Relaxed surfaces of Mg2Cu3Si (P63/mmc)

Miller indices refer to the conventional cell with roughly a = 5.0 Å, c = 7.8 Å. A slab's termination, or an adsorbate's site, needn't be the most stable one. Unless it was free, the lattice is the bulk crystal's, which may come from another functional.

A (10-12) slab with H added as an adsorbate (Cu18HMg12Si6), relaxed in RPBE with the first 21 atoms held:
37
Lattice="5.0865 0 0 0 11.8784 0 0 0 22.9121" pbc="T T F"
Mg 0 2.847 6.14
Cu 1.273 0.309 6.504
Cu 3.813 0.309 6.504
Mg 2.543 9.592 6.646
Cu 0 5.715 6.924
Si 2.543 2.202 7.133
Si 0 8.002 7.147
Cu 0 10.381 7.61
Mg 2.543 6.596 7.819
Cu 1.264 4.005 8.234
Cu 3.822 4.005 8.234
Mg 0 1.304 8.692
Mg 2.543 11.474 8.921
Cu 1.27 8.777 9.201
Cu 3.817 8.777 9.201
Mg 0 6.171 9.598
Cu 2.543 2.289 9.669
Si 2.543 4.749 10.206
Si 0 10.688 10.206
Cu 2.543 7.21 10.743
Mg 0 3.327 10.814
Cu 1.278 0.724 11.225
Cu 3.809 0.724 11.225
Mg 2.543 9.904 11.482
Mg 0 8.233 11.787
Cu 1.263 5.506 12.182
Cu 3.824 5.506 12.182
Mg 2.543 2.913 12.599
Cu 0 10.959 12.721
Si 2.543 7.335 13.233
Si 0 1.467 13.292
Cu 0 3.77 13.473
Mg 2.543 11.831 13.798
Cu 1.294 9.238 14.034
Cu 3.792 9.238 14.034
Mg 0 6.667 14.275
H 2.543 10.129 14.907

A (10-12) slab with H added as an adsorbate (Cu18HMg12Si6), relaxed in RPBE with the first 21 atoms held:
37
Lattice="5.0865 0 0 0 11.8784 0 0 0 22.9121" pbc="T T F"
Mg 0 2.847 6.14
Cu 1.273 0.309 6.504
Cu 3.813 0.309 6.504
Mg 2.543 9.592 6.646
Cu 0 5.715 6.924
Si 2.543 2.202 7.133
Si 0 8.002 7.147
Cu 0 10.381 7.61
Mg 2.543 6.596 7.819
Cu 1.264 4.005 8.234
Cu 3.822 4.005 8.234
Mg 0 1.304 8.692
Mg 2.543 11.474 8.921
Cu 1.27 8.777 9.201
Cu 3.817 8.777 9.201
Mg 0 6.171 9.598
Cu 2.543 2.289 9.669
Si 2.543 4.749 10.206
Si 0 10.688 10.206
Cu 2.543 7.21 10.743
Mg 0 3.327 10.814
Cu 1.269 0.723 11.216
Cu 3.818 0.723 11.216
Mg 2.543 9.881 11.499
Mg 0 8.142 11.772
Cu 1.257 5.484 12.135
Cu 3.83 5.484 12.135
Mg 2.543 2.941 12.621
Cu 0 10.995 12.812
Si 0 1.556 13.226
Si 2.543 7.269 13.275
Cu 0 3.832 13.756
Mg 2.543 11.804 13.755
Cu 1.269 9.165 13.922
Cu 3.818 9.165 13.922
Mg 0 6.474 14.388
H 0 4.722 15.16

A (10-12) slab with H added as an adsorbate (Cu18HMg12Si6), relaxed in RPBE with the first 21 atoms held:
37
Lattice="5.0865 0 0 0 11.8784 0 0 0 22.9121" pbc="T T F"
Mg 0 2.847 6.14
Cu 1.273 0.309 6.504
Cu 3.813 0.309 6.504
Mg 2.543 9.592 6.646
Cu 0 5.715 6.924
Si 2.543 2.202 7.133
Si 0 8.002 7.147
Cu 0 10.381 7.61
Mg 2.543 6.596 7.819
Cu 1.264 4.005 8.234
Cu 3.822 4.005 8.234
Mg 0 1.304 8.692
Mg 2.543 11.474 8.921
Cu 1.27 8.777 9.201
Cu 3.817 8.777 9.201
Mg 0 6.171 9.598
Cu 2.543 2.289 9.669
Si 2.543 4.749 10.206
Si 0 10.688 10.206
Cu 2.543 7.21 10.743
Mg 0 3.327 10.814
Cu 1.273 0.718 11.217
Cu 3.814 0.718 11.217
Mg 2.543 9.871 11.554
Mg 0 8.206 11.735
Cu 1.264 5.502 12.206
Cu 3.823 5.502 12.206
Mg 2.543 2.908 12.606
Cu 0 10.959 12.773
Si 2.543 7.36 13.182
Si 0 1.481 13.26
Cu 0 3.776 13.497
Mg 2.543 11.764 13.792
Cu 1.246 9.159 14.06
Cu 3.841 9.159 14.06
Mg 0 6.65 14.323
H 0 8.538 15.141

A (10-12) slab with H added as an adsorbate (Cu18HMg12Si6), relaxed in RPBE with the first 21 atoms held:
37
Lattice="5.0865 0 0 0 11.8784 0 0 0 22.9121" pbc="T T F"
Mg 0 2.847 6.14
Cu 1.273 0.309 6.504
Cu 3.813 0.309 6.504
Mg 2.543 9.592 6.646
Cu 0 5.715 6.924
Si 2.543 2.202 7.133
Si 0 8.002 7.147
Cu 0 10.381 7.61
Mg 2.543 6.596 7.819
Cu 1.264 4.005 8.234
Cu 3.822 4.005 8.234
Mg 0 1.304 8.692
Mg 2.543 11.474 8.921
Cu 1.27 8.777 9.201
Cu 3.817 8.777 9.201
Mg 0 6.171 9.598
Cu 2.543 2.289 9.669
Si 2.543 4.749 10.206
Si 0 10.688 10.206
Cu 2.543 7.21 10.743
Mg 0 3.327 10.814
Cu 3.783 0.676 11.18
Cu 1.254 0.773 11.257
Mg 2.54 9.889 11.495
Mg 5.085 8.193 11.73
Cu 1.253 5.535 12.116
Cu 3.839 5.471 12.168
Mg 2.583 3.005 12.772
Cu 0.015 10.982 12.791
Si 4.94 1.471 13.219
Si 2.572 7.305 13.264
Cu 0.133 3.776 13.546
Mg 2.535 11.776 13.758
Cu 1.279 9.175 13.919
Cu 3.828 9.185 13.919
Mg 0.027 6.583 14.274
H 1.506 3.86 14.354

A (10-10) slab with H added as an adsorbate (Cu12HMg8Si4), relaxed in RPBE with the first 12 atoms held:
25
Lattice="5.0865 0 0 0 7.9674 0 0 0 21.6925" pbc="T T F"
Mg 0 4.429 5.931
Mg 0 7.522 5.931
Cu 2.543 5.976 5.951
Cu 1.219 1.992 6.709
Cu 3.867 1.992 6.709
Si 2.543 0.012 7.274
Si 2.543 3.972 7.274
Cu 1.266 5.976 8.174
Cu 3.82 5.976 8.174
Mg 0 0.473 8.871
Cu 2.543 1.992 8.875
Mg 0 3.51 8.871
Mg 2.531 4.458 10.32
Cu 5.063 5.976 10.324
Mg 2.531 7.494 10.32
Cu 1.246 1.992 10.961
Cu 3.772 1.992 11.145
Si 5.064 3.999 11.894
Si 5.064 7.953 11.894
Cu 1.287 5.976 12.512
Cu 3.731 5.976 12.508
Mg 2.489 0.408 13.246
Mg 2.489 3.576 13.246
Cu 0.148 1.992 13.27
H 1.473 1.992 14.304

A (10-10) slab with H added as an adsorbate (Cu12HMg8Si4), relaxed in RPBE with the first 12 atoms held:
25
Lattice="5.0865 0 0 0 7.9674 0 0 0 21.6925" pbc="T T F"
Mg 0 4.429 5.931
Mg 0 7.522 5.931
Cu 2.543 5.976 5.951
Cu 1.219 1.992 6.709
Cu 3.867 1.992 6.709
Si 2.543 0.012 7.274
Si 2.543 3.972 7.274
Cu 1.266 5.976 8.174
Cu 3.82 5.976 8.174
Mg 0 0.473 8.871
Cu 2.543 1.992 8.875
Mg 0 3.51 8.871
Mg 2.543 4.457 10.311
Cu 0 5.976 10.303
Mg 2.543 7.494 10.311
Cu 1.279 1.992 11.068
Cu 3.808 1.992 11.068
Si 0 4.008 11.849
Si 0 7.943 11.849
Cu 1.323 5.976 12.484
Cu 3.764 5.976 12.484
Mg 2.543 0.405 13.242
Mg 2.543 3.579 13.242
Cu 0 1.992 13.302
H 0 1.992 14.839
